Relaxed structures from a DFT study of interstitial P in SiC (P63mc)

They can include metastable forms and reference structures, such as a clean host or a free molecule. Learned potentials proposed many of the starting structures, and made any amorphous part.

A periodic cell (C48PSi48, charge -3), relaxed in r2SCAN:
97
Lattice="0 0 10.0772 9.2335 5.3309 0 0 10.6619 0" pbc="T T T"
Si 4.625 2.677 0.005
Si 0.003 5.319 0.007
Si 3.077 5.332 0.012
Si 6.143 5.349 0.021
Si 4.604 8.012 0.017
Si 7.673 8.012 0.003
Si 6.149 10.671 0.008
Si 7.703 13.325 0.013
C 9.199 5.326 1.85
C 1.54 7.977 1.847
C 3.104 10.698 1.841
C 1.559 2.693 1.851
C 4.628 2.681 1.881
C 0.005 5.324 1.886
C 3.086 5.344 1.891
C 6.145 5.349 1.896
C 4.611 8.013 1.903
C 7.678 8.024 1.863
C 6.155 10.675 1.887
C 7.694 13.324 1.89
Si 0.018 1.816 2.492
Si 3.072 1.787 2.526
Si 7.684 4.446 2.525
Si 1.553 4.453 2.527
Si 4.615 4.453 2.533
Si 0.012 7.108 2.508
Si 6.159 7.127 2.524
Si 1.587 9.781 2.49
Si 4.606 9.792 2.542
Si 7.692 9.781 2.53
Si 6.157 12.445 2.534
Si 3.066 7.132 2.556
C 2.04 9.474 4.199
C 9.205 7.524 4.293
P 0.954 0.623 4.375
C 3.228 1.878 4.393
C 7.524 4.368 4.386
C 1.598 4.507 4.418
C 4.628 4.469 4.424
C 0.009 7.068 4.383
C 3.115 7.072 4.439
C 6.166 7.131 4.42
C 4.712 9.798 4.43
C 7.695 9.832 4.42
C 6.187 12.433 4.423
Si 1.607 2.729 5.029
Si 0.028 5.326 5.02
Si 3.111 5.35 5.04
Si 6.14 5.36 5.039
Si 4.613 8.022 5.027
Si 7.674 8.061 5.043
Si 3.136 10.699 5.012
Si 6.189 10.689 5.039
Si 7.734 13.295 5.049
Si 4.705 13.376 5.028
Si 1.498 8.005 5.075
Si 9.048 15.305 5.388
C 1.544 2.683 6.917
C 4.633 2.676 6.924
C 0.005 5.331 6.922
C 3.087 5.323 6.93
C 6.14 5.341 6.938
C 4.621 8.003 6.924
C 7.679 8.012 6.934
C 3.082 10.663 6.915
C 6.157 10.666 6.93
C 1.573 7.961 6.971
C 7.665 13.293 6.959
C 9.151 5.333 7.113
Si 1.512 0.885 7.499
Si 0.001 3.553 7.545
Si 3.089 3.553 7.55
Si 0.003 8.843 7.549
Si 4.619 11.559 7.546
Si 6.161 3.556 7.572
Si 1.558 6.202 7.565
Si 4.606 6.231 7.562
Si 7.659 6.246 7.596
Si 3.082 8.886 7.554
Si 6.144 8.898 7.556
Si 7.691 11.538 7.569
C 1.532 0.893 9.429
C 3.091 3.56 9.441
C 6.14 8.901 9.448
C 9.229 8.88 9.443
C 4.627 11.569 9.435
C 6.165 3.571 9.464
C 1.54 6.198 9.451
C 4.606 6.235 9.459
C 7.656 6.246 9.475
C 3.074 8.896 9.451
C 7.699 11.543 9.463
C 9.232 14.185 9.455
Si 1.547 2.664 10.063
Si 9.209 5.321 10.052
Si 1.533 7.981 10.073
Si 3.079 10.685 10.059

A periodic cell (C48PSi48, charge -1), relaxed in r2SCAN:
97
Lattice="0 0 10.0772 9.2335 5.3309 0 0 10.6619 0" pbc="T T T"
Si 0.002 5.313 0
Si 1.549 7.974 0.014
Si 7.698 13.305 0.011
C 1.575 2.7 1.819
C 9.183 5.344 1.846
C 7.657 8.03 1.814
C 4.626 2.675 1.864
C 0 5.323 1.886
C 3.093 5.339 1.871
C 6.157 5.336 1.881
C 1.544 7.995 1.885
C 4.618 8.004 1.879
C 3.067 10.668 1.892
C 6.141 10.669 1.871
C 7.697 13.312 1.889
Si 9.232 7.216 2.418
Si 3.076 1.792 2.521
Si 4.623 4.446 2.508
Si 1.556 4.456 2.512
Si 0.012 7.101 2.515
Si 3.086 7.11 2.514
Si 6.164 7.121 2.497
Si 1.509 9.805 2.547
Si 4.605 9.782 2.519
Si 7.677 9.784 2.511
Si 6.147 12.437 2.509
Si 7.69 15.095 2.501
C 9.204 7.744 4.2
P 0.875 0.912 4.305
C 3.228 1.894 4.394
C 4.665 4.469 4.403
C 1.621 4.561 4.406
C 0.012 7.075 4.412
C 3.158 7.069 4.403
C 6.186 7.125 4.397
C 1.637 9.502 4.433
C 4.6 9.791 4.41
C 7.638 9.86 4.405
C 6.159 12.422 4.4
C 7.618 14.987 4.4
Si 4.706 2.716 5.026
Si 1.639 2.819 5.043
Si 0.004 5.318 5.018
Si 6.18 5.348 5.027
Si 3.154 5.351 5.03
Si 4.631 8.018 5.019
Si 7.661 8.101 5.021
Si 3.028 10.721 5.029
Si 6.116 10.685 5.025
Si 7.68 13.24 5.027
Si 1.602 7.838 5.061
Si 9.175 15.447 5.226
C 1.548 2.683 6.917
C 0.003 5.316 6.913
C 3.102 5.323 6.918
C 6.163 5.324 6.913
C 1.553 7.94 6.948
C 4.62 7.992 6.909
C 7.699 7.989 6.907
C 3.074 10.66 6.914
C 6.146 10.656 6.915
C 4.644 13.329 6.918
C 7.701 13.293 6.926
C 9.209 15.895 7.019
Si 0.005 3.548 7.539
Si 3.105 3.552 7.546
Si 4.628 6.219 7.549
Si 7.69 6.206 7.543
Si 3.079 8.877 7.545
Si 6.149 8.883 7.54
Si 1.53 11.54 7.5
Si 4.612 11.549 7.546
Si 1.554 6.179 7.567
Si 0.011 8.805 7.619
Si 7.692 11.522 7.551
Si 6.174 14.208 7.556
C 1.53 0.883 9.422
C 0.001 3.548 9.429
C 3.1 3.556 9.425
C 4.625 6.221 9.443
C 7.688 6.224 9.427
C 3.075 8.881 9.445
C 6.144 8.89 9.421
C 7.695 11.534 9.446
C 4.612 11.552 9.442
C 6.175 14.214 9.447
C 1.546 6.196 9.454
C 0.007 8.842 9.481
Si 1.557 2.667 10.037
Si 7.678 8.005 10.035
Si 3.09 5.323 10.07
Si 6.163 5.332 10.07
Si 4.616 8 10.069
Si 3.064 10.663 10.074
Si 6.145 10.658 10.066
Si 4.627 13.328 10.067
Si 9.219 15.979 10.052

A periodic cell (C48PSi48, charge +1), relaxed in r2SCAN:
97
Lattice="0 0 10.0772 9.2335 5.3309 0 0 10.6619 0" pbc="T T T"
Si 4.616 2.675 0.015
Si 1.585 2.754 0.008
Si 0.009 5.339 0.016
Si 3.125 5.335 0.027
Si 6.253 5.309 0.04
Si 4.625 7.993 0.021
Si 3.068 10.663 0.018
Si 6.116 10.676 0.027
Si 1.611 7.902 0.064
Si 7.635 13.216 0.056
P 8.749 15.296 0.493
C 1.545 2.656 1.89
C 0.009 5.323 1.898
C 3.087 5.321 1.909
C 6.162 5.33 1.942
C 1.563 7.965 1.947
C 4.62 7.988 1.907
C 7.7 7.985 1.882
C 3.072 10.652 1.911
C 6.148 10.652 1.907
C 4.622 13.321 1.905
C 7.684 13.27 1.963
C 0.04 10.562 2.087
Si 0.008 1.753 2.511
Si 1.544 4.443 2.528
Si 4.612 4.434 2.536
Si 6.153 7.104 2.536
Si 4.623 9.76 2.531
Si 7.699 9.778 2.521
Si 3.084 12.432 2.53
Si 0.006 7.082 2.565
Si 3.099 7.085 2.561
Si 1.592 9.726 2.613
Si 6.139 12.412 2.564
Si 7.65 15.054 2.63
C 0.003 1.774 4.431
C 4.607 4.437 4.423
C 1.541 4.457 4.415
C 3.089 7.109 4.449
C 6.16 7.112 4.428
C 4.628 9.768 4.421
C 7.7 9.798 4.403
C 3.08 12.436 4.423
C 7.684 4.435 4.517
C 0.006 7.115 4.455
C 1.554 9.768 4.508
C 6.15 12.442 4.451
Si 1.551 2.691 5.018
Si 6.125 5.329 5.047
Si 7.694 8.034 5.006
Si 3.112 10.66 5.048
Si 6.159 10.668 5.05
Si 0.001 0.008 5.086
Si 4.614 2.669 5.058
Si 0.005 5.339 5.053
Si 3.083 5.335 5.056
Si 1.55 7.983 5.087
Si 4.625 7.999 5.063
Si 7.695 13.314 5.09
C 1.56 2.725 6.89
C 4.619 2.677 6.942
C 6.106 5.324 6.91
C 0.006 5.351 6.944
C 3.083 5.351 6.941
C 7.688 8.081 6.864
C 3.134 10.656 6.919
C 6.16 10.686 6.933
C 1.549 7.994 6.97
C 4.623 8.007 6.953
C 7.701 13.326 6.973
C 0 0.046 7.152
Si 7.51 6.357 7.446
Si 1.718 0.997 7.48
Si 0.006 3.583 7.546
Si 3.103 3.593 7.573
Si 6.156 3.555 7.58
Si 1.553 6.213 7.592
Si 4.606 6.234 7.601
Si 0.013 8.809 7.639
Si 3.087 8.886 7.59
Si 6.142 8.93 7.574
Si 7.694 11.541 7.592
Si 4.644 11.572 7.583
Si 9.213 5.933 9.118
C 1.699 1.063 9.339
C 7.469 6.515 9.253
C 0.008 3.572 9.45
C 3.116 3.598 9.466
C 1.582 6.169 9.481
C 4.649 6.217 9.492
C 0.035 8.579 9.534
C 3.07 8.885 9.482
C 6.102 8.956 9.467
C 7.666 11.486 9.478
C 4.603 11.567 9.476
C 6.165 14.194 9.459
Si 7.639 8.125 10.073

A periodic cell (C48PSi48, charge +3), relaxed in r2SCAN:
97
Lattice="0 0 10.0772 9.2335 5.3309 0 0 10.6619 0" pbc="T T T"
C 1.536 2.71 1.846
C 9.193 5.308 1.844
C 3.115 10.638 1.846
C 4.637 2.676 1.868
C 3.08 5.337 1.884
C 6.147 5.33 1.884
C 1.537 7.969 1.867
C 4.619 7.988 1.883
C 7.668 8.009 1.868
C 6.162 10.66 1.884
C 9.228 10.667 1.883
C 7.69 13.32 1.884
Si 3.108 1.795 2.371
Si 9.195 7.126 2.369
Si 1.536 9.732 2.37
Si 4.61 4.448 2.502
Si 7.666 4.426 2.493
Si 1.537 4.472 2.493
Si 3.083 7.106 2.502
Si 6.147 7.099 2.503
Si 4.641 9.756 2.493
Si 7.696 9.779 2.503
Si 6.158 12.429 2.502
Si 9.222 12.436 2.502
P 1.534 0.887 3.83
C 0.049 1.745 4.415
C 3.029 1.75 4.415
C 4.594 4.432 4.402
C 7.65 4.416 4.4
C 1.539 4.491 4.4
C 3.08 7.133 4.402
C 6.172 7.091 4.403
C 4.659 9.748 4.4
C 1.536 9.83 4.414
C 7.717 9.763 4.402
C 6.135 12.423 4.402
C 9.227 12.46 4.402
Si 6.129 5.323 5.044
Si 3.086 5.358 5.044
Si 4.635 7.977 5.043
Si 6.182 10.654 5.044
Si 9.226 10.686 5.043
Si 7.675 13.307 5.044
Si 4.657 2.688 5.067
Si 1.538 7.95 5.067
Si 7.654 8.018 5.067
Si 1.542 2.845 5.164
Si 3.234 10.574 5.164
Si 9.075 15.9 5.165
C 4.611 2.662 6.927
C -0.001 5.337 6.92
C 3.079 5.337 6.92
C 6.149 5.328 6.921
C 1.539 8 6.927
C 4.621 7.992 6.92
C 7.698 7.993 6.928
C 6.162 10.659 6.92
C 7.69 13.322 6.921
C 1.539 2.679 6.968
C 9.22 5.322 6.969
C 3.09 10.654 6.968
Si 1.539 0.888 7.566
Si 3.098 3.576 7.576
Si 1.54 6.211 7.561
Si 4.617 6.22 7.564
Si 7.666 6.225 7.577
Si 3.088 8.857 7.576
Si 6.149 8.889 7.561
Si 9.215 8.907 7.576
Si 7.696 11.55 7.564
Si 4.646 11.555 7.576
Si 6.163 14.219 7.562
Si 9.225 14.187 7.577
C 1.539 0.889 9.441
C 3.089 3.561 9.45
C 1.54 6.213 9.445
C 4.618 6.219 9.45
C 7.684 6.225 9.45
C 0 8.872 9.45
C 3.079 8.873 9.449
C 6.15 8.888 9.445
C 9.223 8.891 9.449
C 7.696 11.55 9.45
C 4.628 11.556 9.45
C 6.162 14.218 9.446
Si 1.539 2.681 10.032
Si 9.219 5.323 10.032
Si 3.09 10.654 10.032
Si 4.63 2.673 10.055
Si 3.081 5.337 10.071
Si 6.148 5.329 10.072
Si 1.538 7.98 10.053
Si 4.619 7.99 10.071
Si 7.68 8.004 10.053
Si 6.162 10.661 10.071
Si 9.231 10.668 10.071
Si 7.69 13.321 10.072

A periodic cell (C48PSi48, charge -2, atomic moments summing to 0.3 μB), relaxed in r2SCAN:
97
Lattice="0 0 10.0772 9.2335 5.3309 0 0 10.6619 0" pbc="T T T"
Si 1.541 7.979 0.003
Si 7.701 13.313 0.003
C 1.574 2.701 1.825
C 9.187 5.339 1.845
C 7.662 8.029 1.821
C 4.629 2.678 1.866
C 0.002 5.324 1.881
C 3.092 5.339 1.871
C 6.154 5.341 1.877
C 1.544 7.99 1.873
C 4.617 8.007 1.879
C 3.073 10.675 1.881
C 6.144 10.671 1.872
C 7.697 13.314 1.881
Si 0.008 1.869 2.437
Si 3.077 1.792 2.52
Si 4.626 4.449 2.512
Si 1.555 4.455 2.514
Si 0.012 7.104 2.511
Si 3.084 7.113 2.518
Si 6.165 7.122 2.499
Si 1.524 9.798 2.54
Si 4.605 9.786 2.521
Si 7.683 9.783 2.513
Si 6.154 12.441 2.515
Si 7.688 15.097 2.505
C 9.19 7.716 4.218
P 0.842 0.869 4.339
C 3.229 1.884 4.389
C 1.619 4.549 4.405
C 4.662 4.467 4.405
C 0.018 7.065 4.397
C 3.153 7.067 4.405
C 6.182 7.127 4.399
C 1.717 9.506 4.382
C 4.622 9.792 4.409
C 7.645 9.862 4.405
C 6.174 12.432 4.405
C 7.597 15 4.378
Si 1.635 2.793 5.035
Si 0.01 5.32 5.016
Si 3.148 5.349 5.029
Si 6.183 5.346 5.024
Si 4.631 8.018 5.018
Si 7.652 8.107 5.026
Si 3.044 10.716 5.019
Si 6.129 10.694 5.027
Si 7.715 13.267 5.046
Si 4.707 13.375 5.023
Si 1.586 7.864 5.061
Si 9.184 15.314 5.275
C 1.546 2.684 6.914
C 0.002 5.322 6.914
C 3.1 5.323 6.918
C 6.162 5.327 6.916
C 4.622 7.995 6.909
C 7.692 7.997 6.911
C 3.07 10.661 6.912
C 6.144 10.658 6.918
C 4.636 13.33 6.918
C 7.675 13.285 6.945
C 1.564 7.941 6.951
C 9.203 15.931 7.045
Si 1.52 0.883 7.505
Si 0.004 3.55 7.535
Si 3.097 3.553 7.54
Si 4.624 6.222 7.546
Si 7.693 6.215 7.549
Si 3.079 8.877 7.544
Si 6.148 8.886 7.538
Si 4.609 11.551 7.542
Si 1.556 6.187 7.564
Si 0.002 8.814 7.569
Si 7.685 11.527 7.556
Si 6.166 14.206 7.559
C 1.531 0.886 9.426
C 3.096 3.555 9.426
C 4.619 6.225 9.441
C 7.679 6.229 9.435
C 3.074 8.886 9.444
C 6.141 8.894 9.425
C 9.232 8.879 9.427
C 4.611 11.555 9.439
C 6.169 14.221 9.45
C 1.543 6.195 9.452
C 0.005 8.847 9.461
C 7.694 11.535 9.45
Si 1.552 2.665 10.042
Si 7.676 8.005 10.042
Si 9.216 15.978 10.049
Si 0.001 5.314 10.074
Si 3.086 5.325 10.07
Si 6.158 5.338 10.072
Si 4.611 8.003 10.07
Si 3.064 10.669 10.072
Si 6.144 10.662 10.068
Si 4.626 13.331 10.068

A periodic cell (C48PSi48, atomic moments summing to 0.5 μB), relaxed in r2SCAN:
97
Lattice="0 0 10.0772 9.2335 5.3309 0 0 10.6619 0" pbc="T T T"
Si 1.548 7.975 0.014
Si 7.695 13.308 0.013
C 1.573 2.713 1.809
C 9.185 5.347 1.849
C 7.639 8.041 1.808
C 4.611 2.669 1.878
C 3.092 5.341 1.873
C 6.154 5.332 1.885
C 1.542 7.993 1.889
C 4.618 8.001 1.879
C 3.072 10.66 1.889
C 6.142 10.673 1.872
C 9.231 10.659 1.886
C 7.692 13.316 1.893
Si 9.214 7.251 2.359
Si 3.054 1.778 2.51
Si 4.617 4.441 2.511
Si 1.554 4.466 2.503
Si 0.005 7.104 2.516
Si 3.088 7.109 2.514
Si 6.157 7.114 2.496
Si 1.525 9.788 2.527
Si 4.614 9.777 2.51
Si 7.676 9.794 2.51
Si 6.141 12.439 2.511
Si 7.688 15.097 2.503
P 0.859 0.925 4.176
C 9.203 7.73 4.179
C 3.145 1.833 4.415
C 4.654 4.446 4.407
C 1.613 4.572 4.401
C 0.009 7.091 4.413
C 3.158 7.069 4.403
C 6.188 7.112 4.395
C 1.656 9.529 4.441
C 4.632 9.771 4.404
C 7.648 9.857 4.406
C 6.142 12.427 4.404
C 7.646 15.009 4.408
Si 0 5.336 5.024
Si 6.18 5.335 5.032
Si 3.154 5.354 5.036
Si 4.642 7.999 5.024
Si 7.654 8.098 5.024
Si 3.104 10.643 5.049
Si 6.133 10.687 5.033
Si 7.674 13.253 5.033
Si 4.671 13.355 5.044
Si 1.619 2.861 5.055
Si 1.607 7.845 5.063
Si 9.214 15.484 5.231
C 1.541 2.674 6.914
C 0.005 5.32 6.915
C 3.1 5.321 6.921
C 6.164 5.32 6.915
C 1.555 7.946 6.948
C 4.625 7.987 6.911
C 7.702 7.988 6.906
C 3.083 10.649 6.923
C 6.151 10.657 6.918
C 4.636 13.322 6.925
C 7.7 13.299 6.928
C 9.227 15.911 7.013
Si 0 3.553 7.544
Si 7.692 6.206 7.542
Si 6.151 8.883 7.541
Si 1.543 11.536 7.527
Si 3.105 3.553 7.551
Si 1.555 6.183 7.57
Si 4.631 6.214 7.555
Si 0.012 8.809 7.619
Si 3.085 8.866 7.557
Si 4.62 11.546 7.558
Si 7.695 11.527 7.557
Si 6.17 14.206 7.562
C 0 3.551 9.429
C 3.099 3.558 9.425
C 4.627 6.22 9.446
C 7.689 6.224 9.427
C 6.142 8.893 9.42
C 1.538 11.548 9.428
C 7.695 11.538 9.449
C 4.612 11.551 9.447
C 1.546 6.199 9.456
C 0.007 8.848 9.482
C 3.076 8.877 9.45
C 6.17 14.212 9.453
Si 1.56 2.675 10.029
Si 7.672 8.008 10.026
Si 9.222 15.982 10.048
Si 0.001 5.319 10.076
Si 3.09 5.326 10.071
Si 6.162 5.329 10.072
Si 4.618 7.997 10.069
Si 3.071 10.658 10.073
Si 6.147 10.66 10.067
Si 4.621 13.326 10.073

A periodic cell (C48PSi48, charge +2, atomic moments summing to 0.4 μB), relaxed in r2SCAN:
97
Lattice="0 0 10.0772 9.2335 5.3309 0 0 10.6619 0" pbc="T T T"
C 1.538 2.699 1.851
C 4.631 2.673 1.861
C 3.08 5.334 1.882
C 6.149 5.33 1.882
C 9.202 5.312 1.853
C 1.537 7.976 1.863
C 4.618 7.99 1.881
C 7.676 8.005 1.863
C 3.107 10.643 1.852
C 6.16 10.662 1.882
C 9.229 10.665 1.881
C 7.691 13.321 1.883
Si 3.098 1.789 2.406
Si 9.21 7.12 2.413
Si 1.538 9.746 2.413
Si 4.611 4.443 2.501
Si 7.673 4.43 2.496
Si 1.536 4.464 2.494
Si 3.08 7.106 2.501
Si 6.151 7.103 2.501
Si 4.635 9.76 2.494
Si 7.694 9.776 2.501
Si 6.153 12.434 2.501
Si 9.226 12.437 2.501
P 1.547 11.554 4.024
C 3.105 1.794 4.389
C 4.603 4.439 4.402
C 7.651 4.417 4.401
C 1.536 4.501 4.401
C 3.09 7.114 4.401
C 6.156 7.093 4.402
C 9.196 7.14 4.391
C 1.547 9.724 4.39
C 4.667 9.741 4.402
C 7.706 9.782 4.4
C 6.145 12.428 4.402
C 9.222 12.446 4.402
Si 6.135 5.33 5.038
Si 3.092 5.352 5.038
Si 4.63 7.971 5.038
Si 6.182 10.663 5.038
Si 9.219 10.685 5.038
Si 7.684 13.308 5.038
Si 4.667 2.695 5.056
Si 1.54 7.925 5.056
Si 7.633 8.034 5.056
Si 1.53 2.846 5.152
Si 9.091 5.247 5.151
Si 3.231 10.562 5.152
C 4.618 2.666 6.924
C 3.08 5.333 6.918
C 6.151 5.33 6.918
C 1.538 7.988 6.924
C 4.617 7.99 6.918
C 7.688 7.999 6.924
C 6.159 10.662 6.918
C 9.229 10.665 6.918
C 7.692 13.323 6.918
C 1.537 2.683 6.96
C 9.219 5.322 6.961
C 3.092 10.65 6.96
Si 1.539 0.888 7.543
Si 3.098 3.572 7.571
Si 6.166 3.559 7.558
Si 1.539 6.207 7.558
Si 4.617 6.219 7.56
Si 7.67 6.228 7.57
Si 3.083 8.856 7.572
Si 6.145 8.89 7.558
Si 9.211 8.902 7.571
Si 7.694 11.55 7.56
Si 4.643 11.558 7.571
Si 9.229 14.189 7.571
C 1.54 0.888 9.434
C 3.088 3.559 9.446
C 6.164 3.558 9.442
C 1.539 6.209 9.442
C 4.617 6.219 9.448
C 7.686 6.225 9.447
C 0.001 8.873 9.447
C 3.077 8.873 9.447
C 6.147 8.89 9.442
C 9.223 8.889 9.447
C 4.627 11.556 9.446
C 7.695 11.55 9.448
Si 1.538 2.677 10.04
Si 9.222 5.324 10.042
Si 3.088 10.655 10.04
Si 4.63 2.673 10.056
Si 3.079 5.334 10.071
Si 6.151 5.331 10.071
Si 1.538 7.979 10.057
Si 4.617 7.992 10.071
Si 7.679 8.004 10.057
Si 6.159 10.662 10.071
Si 9.23 10.664 10.07
Si 7.692 13.322 10.071

A periodic cell (C48PSi48, charge +3), relaxed in r2SCAN:
97
Lattice="0 0 10.0772 9.2335 5.3309 0 0 10.6619 0" pbc="T T T"
C 1.563 2.639 1.833
C 7.613 8.018 1.84
C 9.154 10.699 1.841
C 3.054 5.341 1.865
C 6.128 5.337 1.88
C 9.206 5.32 1.866
C 1.507 7.999 1.879
C 4.572 7.999 1.88
C 6.183 10.638 1.882
C 3.072 10.652 1.882
C 4.61 13.32 1.883
C 7.66 13.344 1.879
Si 1.526 4.447 2.39
Si 9.215 7.089 2.388
P 7.679 9.761 2.424
Si 4.589 4.438 2.504
Si 7.659 4.452 2.504
Si 3.037 7.113 2.503
Si 6.082 7.101 2.494
Si 1.522 9.777 2.505
Si 4.594 9.757 2.509
Si 3.082 12.422 2.492
Si 6.146 12.45 2.512
Si 9.191 12.483 2.492
Si 0.004 3.535 3.851
C 1.503 4.44 4.43
C 4.573 4.433 4.402
C 7.662 4.465 4.401
C 3.031 7.105 4.402
C 6.078 7.083 4.394
C 9.206 7.12 4.427
C 1.517 9.798 4.403
C 4.604 9.76 4.401
C 7.671 9.774 4.361
C 3.099 12.415 4.4
C 6.15 12.439 4.402
C 9.206 12.499 4.393
Si 4.619 2.666 5.042
Si 6.111 5.31 5.041
Si 1.523 8.028 5.04
Si 4.561 7.994 5.043
Si 3.07 10.643 5.041
Si 7.66 13.36 5.042
Si 3.087 5.355 5.062
Si 7.515 7.891 5.144
Si 6.084 10.692 5.061
Si 9.224 10.85 5.143
Si 9.207 15.954 5.063
Si 1.677 2.577 5.17
C 4.596 2.666 6.921
C 3.049 5.335 6.929
C 6.123 5.333 6.92
C 9.206 5.337 6.929
C 1.511 8.005 6.919
C 4.582 7.997 6.918
C 3.056 10.663 6.92
C 6.13 10.663 6.921
C 7.667 13.339 6.918
C 1.527 2.659 6.972
C 7.652 7.999 6.952
C 9.199 10.678 6.952
Si 3.082 3.566 7.574
Si 6.13 3.559 7.559
Si 1.53 6.243 7.57
Si 4.596 6.228 7.561
Si 7.66 6.198 7.571
Si 3.05 8.889 7.559
Si 6.098 8.896 7.564
Si 9.207 8.889 7.555
Si 1.521 11.523 7.577
Si 4.587 11.556 7.561
Si 7.645 11.577 7.561
Si 9.207 14.214 7.559
C 1.516 0.878 9.449
C 3.065 3.563 9.447
C 6.129 3.561 9.447
C 4.593 6.228 9.445
C 3.049 8.888 9.446
C 6.114 8.894 9.438
C 9.206 8.89 9.436
C 7.655 11.566 9.436
C 9.205 14.215 9.443
C 1.515 6.227 9.452
C 7.668 6.217 9.453
C 4.593 11.555 9.454
Si 1.531 2.658 10.03
Si 7.647 8.002 10.015
Si 6.128 10.665 10.041
Si 9.193 10.682 10.014
Si 4.598 2.67 10.071
Si 3.061 5.339 10.055
Si 6.122 5.333 10.068
Si 9.208 5.322 10.054
Si 1.511 8.006 10.067
Si 4.578 7.999 10.067
Si 3.057 10.659 10.07
Si 7.663 13.341 10.066

A periodic cell (C48PSi48, atomic moments summing to 0.4 μB), relaxed in r2SCAN:
97
Lattice="0 0 10.0772 9.2335 5.3309 0 0 10.6619 0" pbc="T T T"
Si 3.1 5.309 0.026
Si 4.646 7.989 0.025
C 9.214 5.346 1.827
C 7.655 13.347 1.805
C 1.54 2.66 1.874
C 4.61 2.661 1.869
C 3.094 5.325 1.908
C 6.151 5.334 1.876
C 1.529 7.995 1.916
C 4.627 7.988 1.906
C 7.693 7.999 1.874
C 9.231 10.63 1.86
C 3.099 10.675 1.867
C 6.159 10.657 1.883
Si 1.53 9.833 2.43
Si 9.148 12.413 2.404
Si 3.074 1.778 2.513
Si 1.545 4.436 2.509
Si 4.629 4.425 2.519
Si 7.687 4.445 2.465
Si 3.091 7.101 2.543
Si 6.17 7.106 2.521
Si 9.226 7.121 2.495
Si 4.62 9.767 2.517
Si 7.696 9.773 2.528
Si 6.137 12.435 2.496
C 8.863 12.375 4.193
C 1.474 10.018 4.268
C 3.052 1.768 4.409
C 1.568 4.436 4.392
C 4.667 4.375 4.408
C 7.694 4.446 4.372
C 3.33 6.992 4.442
C 6.218 7.108 4.412
C 9.211 7.187 4.389
C 4.61 9.753 4.412
C 7.708 9.796 4.42
C 6.046 12.409 4.391
Si 0.644 8.491 4.708
Si 1.536 2.673 5.026
Si 6.164 5.332 5.03
Si 0.067 5.4 5.044
Si 9.185 5.465 5.025
Si 7.71 8.044 5.035
Si 3.071 10.647 5.027
Si 6.159 10.653 5.03
Si 4.578 13.291 5.036
Si 7.521 13.306 5.013
Si 3.15 5.219 5.059
Si 4.726 7.998 5.062
P 1.948 7.209 5.529
C 0.019 0.016 6.902
C 1.558 2.659 6.916
C 0.016 5.326 6.947
C 6.183 5.319 6.911
C 4.672 7.985 6.947
C 7.718 7.993 6.92
C 3.091 10.637 6.918
C 6.172 10.645 6.918
C 4.628 13.299 6.919
C 7.689 13.3 6.898
C 3.143 5.269 6.967
C 1.706 7.932 7.171
Si 0.017 3.543 7.549
Si 7.71 6.218 7.546
Si 0.044 8.864 7.465
Si 1.56 11.545 7.546
Si 4.639 11.533 7.544
Si 6.162 14.204 7.541
Si 3.108 3.513 7.575
Si 1.584 6.128 7.647
Si 4.655 6.199 7.574
Si 3.178 8.896 7.637
Si 6.196 8.878 7.567
Si 7.707 11.531 7.551
C 0.014 3.531 9.438
C 6.154 3.556 9.421
C 7.698 6.214 9.43
C 0.023 8.869 9.404
C 1.559 11.538 9.436
C 4.639 11.544 9.437
C 7.71 11.54 9.44
C 3.09 3.534 9.462
C 1.558 6.17 9.516
C 4.628 6.216 9.464
C 3.127 8.892 9.507
C 6.177 8.879 9.457
Si 0.004 10.651 10.028
Si 7.695 13.332 10.017
Si 1.549 2.649 10.069
Si 0.006 5.297 10.072
Si 6.163 5.326 10.065
Si 1.561 7.979 10.071
Si 7.708 7.987 10.068
Si 3.106 10.668 10.074
Si 6.172 10.655 10.072
Si 4.628 13.316 10.065
